Relaxed surfaces of AuLi7F40Ag32 (P4)

Miller indices refer to the conventional cell with roughly a = 10.7 Å, c = 9.1 Å. A slab's termination, or an adsorbate's site, needn't be the most stable one. Unless it was free, the lattice is the bulk crystal's, which may come from another functional.

A (100) slab (32 Ag, 1 Au, 40 F and 7 Li atoms), relaxed in r2SCAN with the first 33 atoms held:
80
Lattice="9.3698 0 0 0 10.5362 0 0 0 24.5044" pbc="T T F"
F 4.91 4.702 10.535
F 0.238 4.758 10.497
Ag 0.14 9.086 10.542
Ag 4.827 9.061 10.505
Ag 2.507 3.84 10.564
Ag 7.235 3.835 10.575
F 2.42 10.013 10.608
F 7.288 10.034 10.601
F 4.847 0.323 11.868
F 0.16 0.696 11.897
Ag 2.658 1.423 11.928
Ag 7.031 1.431 11.943
Ag 0.202 6.614 11.875
Ag 4.873 6.66 11.935
F 2.586 5.746 12.007
F 7.247 5.754 11.968
Ag 4.827 3.396 12.425
Ag 0.14 3.359 12.45
Ag 2.658 8.564 12.477
Ag 7.031 8.578 12.47
F 0.16 8.532 13.205
F 2.42 3.292 13.378
F 7.288 3.3 13.398
F 4.847 8.503 13.578
Au 0.163 0 13.901
F 2.87 0 13.901
Li 4.841 0 13.901
F 6.818 0 13.901
F 0.325 5.268 13.901
Li 2.298 5.268 13.901
F 5.108 5.268 13.901
Li 7.093 5.268 13.901
F 4.847 2.033 14.223
F 4.712 4.44 7.206
F 7.122 9.491 7.325
Ag 4.923 8.983 7.404
Ag 2.641 3.649 7.499
Ag 8.671 8.224 7.845
Ag 6.262 3.182 7.87
F 0.53 3.437 8.045
F 2.831 8.96 8.043
F 0.576 6.715 8.343
Li 9.284 5.033 8.629
F 7.419 5.272 8.686
F 0.26 10.465 8.729
Li 2.151 10.497 8.735
Li 7.202 0.154 8.788
F 5.321 0.295 8.846
Li 4.72 5.548 8.764
F 2.69 1.732 9.025
F 2.917 5.512 9.006
F 7.537 1.954 9.052
F 5.236 7.268 9.246
Ag 2.352 7.492 9.811
Ag 0.396 2.037 9.896
Ag 4.787 2.069 10.029
Ag 7.439 7.131 10.065
F 7.324 7.221 14.282
F 2.423 7.147 14.382
F 0.116 1.898 14.694
Ag 2.621 2.051 15.32
Ag 0.129 7.393 15.299
Ag 7.091 2.077 15.397
Ag 5.077 7.234 15.401
Ag 2.792 8.948 15.734
F 2.503 4.424 15.802
Ag 7.112 9.458 15.825
F 7.298 4.8 15.852
F 4.867 9.962 15.912
Ag 4.889 3.973 16.008
Ag 0.156 4.121 15.985
Ag 0.311 9.916 16.59
F 2.302 0.348 17.102
Ag 2.732 6.422 17.146
Ag 7.391 6.663 17.092
F 0.578 6.261 17.23
Ag 4.323 1.239 17.323
F 4.888 6.178 17.349
F 6.113 2.388 17.39
F 8.013 8.732 17.71
